Relaxed structures from a DFT study of Hf(NEtMe)4 adsorbed on Ru(0001), with a quarter layer of O in hcp hollows (2×2)

They can include metastable forms and reference structures, such as a clean host or a free molecule. Learned potentials proposed many of the starting structures, and made any amorphous part.

A slab (C12H32HfN4O7Ru112), relaxed in vdW-DF2 with the first 56 atoms held:
168
Lattice="14.7878 0 0 -7.3939 12.8066 0 0 0 32.1222" pbc="T T F"
Ru 4.225 0.61 5.181
Ru 11.619 0.61 5.181
Ru -0.529 1.524 5.181
Ru 6.866 1.524 5.181
Ru 2.113 2.439 5.181
Ru 9.506 2.439 5.181
Ru 4.753 3.354 5.181
Ru 12.147 3.354 5.181
Ru 0 4.269 5.181
Ru 7.394 4.269 5.181
Ru 2.64 5.184 5.181
Ru 10.035 5.184 5.181
Ru -2.113 6.098 5.181
Ru 5.282 6.098 5.181
Ru 0.528 7.013 5.181
Ru 7.922 7.013 5.181
Ru -4.225 7.928 5.181
Ru 3.169 7.928 5.181
Ru -1.584 8.843 5.181
Ru 5.81 8.843 5.181
Ru 1.056 9.757 5.181
Ru 8.45 9.757 5.181
Ru -3.697 10.672 5.181
Ru 3.697 10.672 5.181
Ru -1.056 11.587 5.181
Ru 6.337 11.587 5.181
Ru -5.809 12.502 5.181
Ru 1.584 12.502 5.181
Ru 5.809 0.305 7.384
Ru 13.203 0.305 7.384
Ru 1.056 1.22 7.384
Ru 8.45 1.22 7.384
Ru 3.697 2.135 7.384
Ru 11.09 2.135 7.384
Ru -1.056 3.05 7.384
Ru 6.337 3.05 7.384
Ru 1.584 3.963 7.384
Ru 8.979 3.963 7.384
Ru 4.225 4.878 7.384
Ru 11.619 4.878 7.384
Ru -0.528 5.793 7.384
Ru 6.866 5.793 7.384
Ru 2.113 6.708 7.384
Ru 9.506 6.708 7.384
Ru -2.641 7.623 7.384
Ru 4.753 7.623 7.384
Ru 0 8.537 7.384
Ru 7.394 8.537 7.384
Ru -4.753 9.452 7.384
Ru 2.64 9.452 7.384
Ru -2.113 10.367 7.384
Ru 5.282 10.367 7.384
Ru 0.528 11.282 7.384
Ru 7.922 11.282 7.384
Ru -4.225 12.197 7.384
Ru 3.169 12.197 7.384
Ru 4.227 0.613 9.548
Ru 9.499 2.435 9.549
Ru -0.004 4.268 9.543
Ru -4.222 7.927 9.546
Ru 11.629 0.621 9.618
Ru -0.57 1.53 9.611
Ru 6.883 1.493 9.588
Ru 2.128 2.464 9.607
Ru 12.155 3.317 9.611
Ru 4.714 3.362 9.6
Ru 7.42 4.3 9.601
Ru 2.649 5.148 9.606
Ru 10.006 5.187 9.611
Ru -2.095 6.121 9.614
Ru 5.284 6.105 9.55
Ru 0.493 7.017 9.598
Ru 7.94 6.978 9.604
Ru 3.19 7.965 9.607
Ru -1.578 8.812 9.601
Ru 5.772 8.846 9.591
Ru 1.061 9.763 9.579
Ru 8.479 9.785 9.605
Ru 3.678 10.637 9.62
Ru -3.734 10.678 9.608
Ru -1.021 11.612 9.595
Ru 6.335 11.578 9.55
Ru -5.804 12.47 9.602
Ru 1.554 12.477 9.622
Ru 5.874 0.342 11.72
Ru 1.05 1.22 11.668
Ru 6.334 3.067 11.652
Ru 11.619 4.873 11.674
Ru 2.111 6.722 11.662
Ru 4.779 7.691 11.743
Ru 7.413 8.534 11.655
Ru 5.253 10.291 11.743
Ru -2.116 10.38 11.661
Ru 3.122 12.148 11.704
Ru 13.16 0.401 11.775
Ru 8.372 1.161 11.755
Ru 11.19 2.103 11.776
Ru 3.648 2.248 11.782
Ru -1.134 2.965 11.789
Ru 1.68 3.943 11.772
Ru 8.951 4.063 11.785
Ru 4.165 4.792 11.768
Ru 6.995 5.767 11.784
Ru -0.568 5.893 11.776
Ru 9.449 6.631 11.785
Ru -2.531 7.607 11.785
Ru -0.07 8.456 11.754
Ru -4.788 9.552 11.783
Ru 8.04 11.264 11.783
Ru -4.309 12.13 11.767
Ru 0.408 11.454 12.103
Ru 2.878 9.368 12.155
O 4.204 0.621 12.91
O 9.506 2.428 12.913
O -0.004 4.279 12.908
O 5.297 6.074 12.91
O -4.21 7.932 12.918
O 6.35 11.604 12.903
O 0.97 9.613 13.139
H -2.239 11.101 13.694
H 2.247 6.368 13.756
H 3.389 12.601 14.162
N -0.272 11.646 14.403
H 6.162 0.769 14.516
N 3.319 9.129 14.505
H -1.34 9.824 14.511
H 5.469 9.15 14.562
H 4.724 10.752 14.581
C -1.558 10.893 14.555
H 7.928 0.785 14.658
H 4.268 7.229 14.74
C 2.163 6.816 14.762
H 1.194 7.304 14.837
C 7.026 0.237 14.923
C 4.62 9.734 14.936
C 3.35 7.726 15.07
Hf 1.459 10.353 15.117
C 10.725 0.087 15.218
H 10.327 1.111 15.243
H 2.169 5.955 15.436
H 11.757 0.107 15.592
C -2.402 11.199 15.809
H -2.847 12.193 15.755
H -1.018 8.388 15.883
H -3.212 10.469 15.87
H 6.937 0.239 16.016
H 4.684 9.744 16.033
N 2.471 11.956 15.959
H 3.435 7.827 16.161
N 0.729 9.236 16.703
H -1.802 11.128 16.718
H -0.021 7.258 16.782
C -0.41 8.288 16.786
H 9.199 0.654 17.287
C 2.206 12.437 17.338
H 2.577 9.62 17.698
H 1.42 11.821 17.783
H 11.608 0.306 17.909
H -2.179 7.798 17.939
C 1.636 9.093 17.869
H 1.878 8.036 18.044
C -1.31 8.455 18.028
H -1.666 9.482 18.128
H 3.877 11.431 18.333
C 3.441 12.431 18.266
H 1.198 9.497 18.789
H -0.784 8.185 18.945
H 3.154 12.749 19.271
